Relaxed surfaces of Zn2Al (P4/mmm)

Miller indices refer to the conventional cell with roughly a = 2.8 Å, c = 23.2 Å. A slab's termination, or an adsorbate's site, needn't be the most stable one. Unless it was free, the lattice is the bulk crystal's, which may come from another functional.

A (106) slab (16 Al and 32 Zn atoms), relaxed in RPBE:
48
Lattice="2.8527 0 0 0 29.3242 0 0 0 20.9639" pbc="T T F"
Zn 0 1.548 6.748
Zn 1.426 3.934 6.799
Zn 1.426 18.567 6.842
Zn 0 6.281 6.874
Al 0 16.085 6.931
Zn 0 20.955 6.934
Al 1.426 28.403 6.874
Zn 1.426 8.627 6.997
Al 1.426 13.513 7.03
Zn 1.426 23.333 6.987
Al 0 25.828 6.976
Zn 0 11.004 7.062
Zn 1.426 2.317 9.222
Al 1.426 26.802 9.249
Zn 0 29.29 9.199
Zn 0 4.637 9.281
Al 0 14.484 9.307
Zn 1.426 16.958 9.256
Zn 0 19.309 9.31
Al 0 24.176 9.322
Zn 1.426 6.961 9.37
Zn 0 9.33 9.44
Al 1.426 11.855 9.387
Zn 1.426 21.671 9.381
Zn 0 27.673 11.523
Zn 1.426 0.717 11.594
Al 0 12.827 11.642
Zn 1.426 15.331 11.583
Al 1.426 25.147 11.577
Zn 0 3.041 11.683
Zn 1.426 5.361 11.742
Al 1.426 10.201 11.715
Zn 0 17.694 11.654
Zn 1.426 20.044 11.708
Al 0 22.519 11.657
Zn 0 7.712 11.765
Al 1.426 23.489 13.934
Zn 0 25.998 13.902
Al 0 11.174 13.988
Zn 1.426 13.67 13.977
Zn 0 16.047 14.03
Al 0 20.918 14.033
Zn 1.426 28.375 13.967
Zn 0 1.398 14.09
Al 1.426 8.6 14.09
Zn 1.426 18.436 14.122
Zn 1.426 3.745 14.165
Zn 0 6.13 14.215

A (106) slab with Cl added as an adsorbate (48 Al, 1 Cl and 96 Zn atoms), relaxed in RPBE with the first 72 atoms held:
145
Lattice="8.558 0 0 0 29.3242 0 0 0 20.9639" pbc="T T F"
Zn 0 1.548 5.498
Zn 2.853 1.548 5.498
Zn 5.705 1.548 5.498
Zn 1.426 3.934 5.549
Zn 4.279 3.934 5.549
Zn 7.132 3.934 5.549
Zn 0 6.281 5.624
Zn 2.853 6.281 5.624
Zn 5.705 6.281 5.624
Zn 1.426 18.567 5.592
Zn 4.279 18.567 5.592
Zn 7.132 18.567 5.592
Al 1.426 28.403 5.624
Al 4.279 28.403 5.624
Al 7.132 28.403 5.624
Zn 1.426 8.627 5.747
Zn 4.279 8.627 5.747
Zn 7.132 8.627 5.747
Al 0 16.085 5.681
Al 2.853 16.085 5.681
Al 5.705 16.085 5.681
Zn 0 20.955 5.684
Zn 2.853 20.955 5.684
Zn 5.705 20.955 5.684
Zn 1.426 23.333 5.737
Zn 4.279 23.333 5.737
Zn 7.132 23.333 5.737
Al 0 25.828 5.726
Al 2.853 25.828 5.726
Al 5.705 25.828 5.726
Zn 0 11.004 5.812
Zn 2.853 11.004 5.812
Zn 5.705 11.004 5.812
Al 1.426 13.513 5.78
Al 4.279 13.513 5.78
Al 7.132 13.513 5.78
Zn 0 29.29 7.949
Zn 2.853 29.29 7.949
Zn 5.705 29.29 7.949
Zn 1.426 2.317 7.972
Zn 4.279 2.317 7.972
Zn 7.132 2.317 7.972
Zn 0 4.637 8.031
Zn 2.853 4.637 8.031
Zn 5.705 4.637 8.031
Zn 1.426 16.958 8.006
Zn 4.279 16.958 8.006
Zn 7.132 16.958 8.006
Al 1.426 26.802 7.999
Al 4.279 26.802 7.999
Al 7.132 26.802 7.999
Zn 1.426 6.961 8.12
Zn 4.279 6.961 8.12
Zn 7.132 6.961 8.12
Al 1.426 11.855 8.137
Al 4.279 11.855 8.137
Al 7.132 11.855 8.137
Al 0 14.484 8.057
Al 2.853 14.484 8.057
Al 5.705 14.484 8.057
Zn 0 19.309 8.06
Zn 2.853 19.309 8.06
Zn 5.705 19.309 8.06
Zn 1.426 21.671 8.131
Zn 4.279 21.671 8.131
Zn 7.132 21.671 8.131
Al 0 24.176 8.072
Al 2.853 24.176 8.072
Al 5.705 24.176 8.072
Zn 0 9.33 8.19
Zn 2.853 9.33 8.19
Zn 5.705 9.33 8.19
Zn 1.426 0.703 10.332
Zn 4.279 0.7 10.331
Zn 7.132 0.703 10.332
Zn 1.426 15.336 10.337
Zn 4.279 15.339 10.337
Zn 7.132 15.336 10.337
Al 1.425 25.177 10.33
Al 4.279 25.178 10.327
Al 7.133 25.177 10.33
Zn 0 27.674 10.259
Zn 2.851 27.673 10.265
Zn 5.707 27.673 10.265
Zn 0 3.04 10.415
Zn 2.851 3.037 10.412
Zn 5.707 3.037 10.412
Al 0 12.862 10.402
Al 2.853 12.858 10.403
Al 5.705 12.858 10.403
Zn 0 17.682 10.392
Zn 2.842 17.689 10.397
Zn 5.716 17.689 10.397
Zn 4.279 20.036 10.432
Al 0 22.5 10.417
Al 2.845 22.514 10.394
Al 5.713 22.514 10.394
Zn 1.429 5.367 10.476
Zn 4.279 5.368 10.472
Zn 7.129 5.367 10.476
Zn 0 7.724 10.479
Zn 2.85 7.727 10.478
Zn 5.708 7.727 10.478
Al 1.427 10.214 10.459
Al 4.279 10.216 10.456
Al 7.131 10.214 10.459
Zn 1.387 20.055 10.476
Zn 7.171 20.055 10.476
Zn 0 26.016 12.616
Zn 2.851 26.004 12.626
Zn 5.707 26.004 12.626
Al 0 11.199 12.739
Al 2.853 11.2 12.738
Al 5.705 11.2 12.738
Zn 1.426 13.704 12.729
Zn 4.279 13.707 12.727
Zn 7.132 13.704 12.729
Al 2.831 20.91 12.745
Al 5.727 20.91 12.745
Al 1.427 23.495 12.664
Al 4.279 23.498 12.66
Al 7.131 23.495 12.664
Zn 1.429 28.377 12.743
Zn 4.279 28.372 12.738
Zn 7.129 28.377 12.743
Al 1.426 8.602 12.805
Al 4.279 8.6 12.801
Al 7.132 8.602 12.805
Zn 0 16.063 12.838
Zn 2.851 16.066 12.833
Zn 5.707 16.066 12.833
Zn 0 1.406 12.862
Zn 2.851 1.406 12.857
Zn 5.707 1.406 12.857
Zn 4.279 18.432 12.904
Zn 1.405 18.459 12.873
Zn 7.153 18.459 12.873
Zn 1.426 3.753 12.972
Zn 4.279 3.754 12.967
Zn 7.132 3.753 12.972
Zn 0 6.126 12.985
Zn 2.853 6.129 12.992
Zn 5.705 6.129 12.992
Al 0 20.976 13.423
Cl 0 21.015 15.62

A (106) slab with OH added as an adsorbate (48 Al, 1 H, 1 O and 96 Zn atoms), relaxed in RPBE with the first 72 atoms held:
146
Lattice="8.558 0 0 0 29.3242 0 0 0 20.9639" pbc="T T F"
Zn 0 1.548 5.498
Zn 2.853 1.548 5.498
Zn 5.705 1.548 5.498
Zn 1.426 3.934 5.549
Zn 4.279 3.934 5.549
Zn 7.132 3.934 5.549
Zn 0 6.281 5.624
Zn 2.853 6.281 5.624
Zn 5.705 6.281 5.624
Zn 1.426 18.567 5.592
Zn 4.279 18.567 5.592
Zn 7.132 18.567 5.592
Al 1.426 28.403 5.624
Al 4.279 28.403 5.624
Al 7.132 28.403 5.624
Zn 1.426 8.627 5.747
Zn 4.279 8.627 5.747
Zn 7.132 8.627 5.747
Al 0 16.085 5.681
Al 2.853 16.085 5.681
Al 5.705 16.085 5.681
Zn 0 20.955 5.684
Zn 2.853 20.955 5.684
Zn 5.705 20.955 5.684
Zn 1.426 23.333 5.737
Zn 4.279 23.333 5.737
Zn 7.132 23.333 5.737
Al 0 25.828 5.726
Al 2.853 25.828 5.726
Al 5.705 25.828 5.726
Zn 0 11.004 5.812
Zn 2.853 11.004 5.812
Zn 5.705 11.004 5.812
Al 1.426 13.513 5.78
Al 4.279 13.513 5.78
Al 7.132 13.513 5.78
Zn 0 29.29 7.949
Zn 2.853 29.29 7.949
Zn 5.705 29.29 7.949
Zn 1.426 2.317 7.972
Zn 4.279 2.317 7.972
Zn 7.132 2.317 7.972
Zn 0 4.637 8.031
Zn 2.853 4.637 8.031
Zn 5.705 4.637 8.031
Zn 1.426 16.958 8.006
Zn 4.279 16.958 8.006
Zn 7.132 16.958 8.006
Al 1.426 26.802 7.999
Al 4.279 26.802 7.999
Al 7.132 26.802 7.999
Zn 1.426 6.961 8.12
Zn 4.279 6.961 8.12
Zn 7.132 6.961 8.12
Al 1.426 11.855 8.137
Al 4.279 11.855 8.137
Al 7.132 11.855 8.137
Al 0 14.484 8.057
Al 2.853 14.484 8.057
Al 5.705 14.484 8.057
Zn 0 19.309 8.06
Zn 2.853 19.309 8.06
Zn 5.705 19.309 8.06
Zn 1.426 21.671 8.131
Zn 4.279 21.671 8.131
Zn 7.132 21.671 8.131
Al 0 24.176 8.072
Al 2.853 24.176 8.072
Al 5.705 24.176 8.072
Zn 0 9.33 8.19
Zn 2.853 9.33 8.19
Zn 5.705 9.33 8.19
Zn 1.425 0.695 10.332
Zn 4.281 0.695 10.332
Zn 7.132 0.692 10.318
Al 2.853 12.93 10.345
Zn 7.132 15.323 10.335
Zn 1.417 15.373 10.328
Zn 4.288 15.373 10.328
Al 1.425 25.176 10.33
Al 4.28 25.176 10.33
Al 7.132 25.173 10.33
Zn -0.001 27.667 10.259
Zn 2.853 27.662 10.259
Zn 5.706 27.667 10.259
Zn 2.853 3.03 10.423
Zn 5.717 3.029 10.397
Zn 8.547 3.029 10.397
Zn 1.416 5.352 10.425
Zn 4.29 5.352 10.425
Zn 5.722 7.709 10.441
Zn 8.541 7.709 10.441
Al 7.132 10.219 10.448
Al 0.006 12.844 10.409
Al 5.699 12.844 10.409
Zn 2.853 17.714 10.382
Zn 5.714 17.698 10.397
Zn 8.549 17.698 10.397
Zn 1.424 20.055 10.431
Zn 4.281 20.055 10.431
Zn 7.132 20.05 10.434
Al 2.853 22.528 10.4
Al 5.708 22.53 10.404
Al 8.555 22.53 10.404
Zn 7.132 5.36 10.487
Al 1.442 10.192 10.513
Al 4.264 10.192 10.513
Zn 2.853 7.732 10.637
Zn 2.853 26.003 12.629
Zn 5.711 26.005 12.62
Zn 8.552 26.005 12.62
Al 0.017 11.202 12.742
Al 5.688 11.202 12.742
Al 2.853 11.519 12.664
Zn 7.132 13.71 12.727
Zn 1.393 13.832 12.706
Zn 4.312 13.832 12.706
Al 1.425 23.518 12.679
Al 4.28 23.518 12.679
Al 7.132 23.509 12.679
Zn 1.424 28.348 12.73
Zn 4.282 28.348 12.73
Zn 7.132 28.361 12.735
Zn 2.853 1.359 12.842
Zn 5.714 1.372 12.85
Zn 8.55 1.372 12.85
Zn 2.853 5.94 12.823
Al 7.132 8.613 12.788
Zn 2.853 16.142 12.819
Zn 5.728 16.114 12.833
Zn 8.535 16.114 12.833
Al 2.853 20.947 12.756
Al 5.708 20.929 12.771
Al 8.555 20.929 12.771
Zn 7.132 3.743 12.943
Al 1.348 8.527 12.863
Al 4.357 8.527 12.863
Zn 1.419 18.478 12.896
Zn 4.287 18.478 12.896
Zn 7.132 18.478 12.913
Zn 1.404 3.674 12.959
Zn 4.301 3.674 12.959
Zn 0.029 6.092 12.961
Zn 5.676 6.092 12.961
O 2.853 8.933 14.05
H 2.853 8.561 14.952

A (106) slab (48 Al and 96 Zn atoms), relaxed in RPBE with the first 72 atoms held:
144
Lattice="8.558 0 0 0 29.3242 0 0 0 20.9639" pbc="T T F"
Zn 0 1.548 5.498
Zn 2.853 1.548 5.498
Zn 5.705 1.548 5.498
Zn 1.426 3.934 5.549
Zn 4.279 3.934 5.549
Zn 7.132 3.934 5.549
Zn 0 6.281 5.624
Zn 2.853 6.281 5.624
Zn 5.705 6.281 5.624
Zn 1.426 18.567 5.592
Zn 4.279 18.567 5.592
Zn 7.132 18.567 5.592
Al 1.426 28.403 5.624
Al 4.279 28.403 5.624
Al 7.132 28.403 5.624
Zn 1.426 8.627 5.747
Zn 4.279 8.627 5.747
Zn 7.132 8.627 5.747
Al 0 16.085 5.681
Al 2.853 16.085 5.681
Al 5.705 16.085 5.681
Zn 0 20.955 5.684
Zn 2.853 20.955 5.684
Zn 5.705 20.955 5.684
Zn 1.426 23.333 5.737
Zn 4.279 23.333 5.737
Zn 7.132 23.333 5.737
Al 0 25.828 5.726
Al 2.853 25.828 5.726
Al 5.705 25.828 5.726
Zn 0 11.004 5.812
Zn 2.853 11.004 5.812
Zn 5.705 11.004 5.812
Al 1.426 13.513 5.78
Al 4.279 13.513 5.78
Al 7.132 13.513 5.78
Zn 0 29.29 7.949
Zn 2.853 29.29 7.949
Zn 5.705 29.29 7.949
Zn 1.426 2.317 7.972
Zn 4.279 2.317 7.972
Zn 7.132 2.317 7.972
Zn 0 4.637 8.031
Zn 2.853 4.637 8.031
Zn 5.705 4.637 8.031
Zn 1.426 16.958 8.006
Zn 4.279 16.958 8.006
Zn 7.132 16.958 8.006
Al 1.426 26.802 7.999
Al 4.279 26.802 7.999
Al 7.132 26.802 7.999
Zn 1.426 6.961 8.12
Zn 4.279 6.961 8.12
Zn 7.132 6.961 8.12
Al 1.426 11.855 8.137
Al 4.279 11.855 8.137
Al 7.132 11.855 8.137
Al 0 14.484 8.057
Al 2.853 14.484 8.057
Al 5.705 14.484 8.057
Zn 0 19.309 8.06
Zn 2.853 19.309 8.06
Zn 5.705 19.309 8.06
Zn 1.426 21.671 8.131
Zn 4.279 21.671 8.131
Zn 7.132 21.671 8.131
Al 0 24.176 8.072
Al 2.853 24.176 8.072
Al 5.705 24.176 8.072
Zn 0 9.33 8.19
Zn 2.853 9.33 8.19
Zn 5.705 9.33 8.19
Zn 1.428 0.711 10.341
Zn 4.278 0.711 10.341
Zn 7.132 0.708 10.337
Zn 1.428 15.326 10.343
Zn 4.277 15.326 10.343
Zn 7.132 15.33 10.341
Al 1.427 25.178 10.326
Al 4.279 25.178 10.326
Al 7.132 25.181 10.327
Zn 0 27.679 10.262
Zn 2.853 27.678 10.262
Zn 5.705 27.679 10.262
Zn -0.001 3.041 10.428
Zn 2.853 3.046 10.434
Zn 5.706 3.041 10.428
Al 2.853 12.845 10.407
Al 5.707 12.855 10.4
Al 8.556 12.855 10.4
Zn 0 17.677 10.406
Zn 2.853 17.678 10.403
Zn 5.705 17.677 10.406
Zn 1.427 20.04 10.435
Zn 4.279 20.04 10.435
Zn 7.132 20.04 10.437
Al 0 22.523 10.402
Al 2.853 22.523 10.402
Al 5.705 22.523 10.402
Zn 1.428 5.372 10.485
Zn 4.278 5.372 10.485
Zn 7.132 5.372 10.49
Zn 0.002 7.728 10.485
Zn 2.853 7.732 10.488
Zn 5.703 7.728 10.485
Al 1.425 10.208 10.454
Al 4.28 10.208 10.454
Al 7.132 10.205 10.451
Zn 0.001 26.015 12.614
Zn 2.853 26.015 12.612
Zn 5.704 26.015 12.614
Al 2.853 11.189 12.746
Al 5.707 11.197 12.728
Al 8.557 11.197 12.728
Zn 1.427 13.682 12.733
Zn 4.278 13.682 12.733
Zn 7.132 13.688 12.728
Al 1.426 23.509 12.675
Al 4.279 23.509 12.675
Al 7.132 23.511 12.674
Zn 1.427 28.375 12.745
Zn 4.278 28.375 12.745
Zn 7.132 28.374 12.745
Al 1.419 8.609 12.816
Al 4.287 8.609 12.816
Al 7.132 8.606 12.809
Zn 0 16.039 12.841
Zn 2.853 16.039 12.844
Zn 5.706 16.039 12.841
Al 0.001 20.909 12.762
Al 2.853 20.91 12.762
Al 5.705 20.909 12.762
Zn 2.853 1.406 12.881
Zn 5.707 1.405 12.875
Zn 8.557 1.405 12.875
Zn 1.426 18.424 12.91
Zn 4.279 18.424 12.91
Zn 7.132 18.425 12.912
Zn 1.424 3.757 13.001
Zn 4.281 3.757 13.001
Zn 7.132 3.759 12.994
Zn 0.001 6.139 13
Zn 2.853 6.139 13.013
Zn 5.705 6.139 13
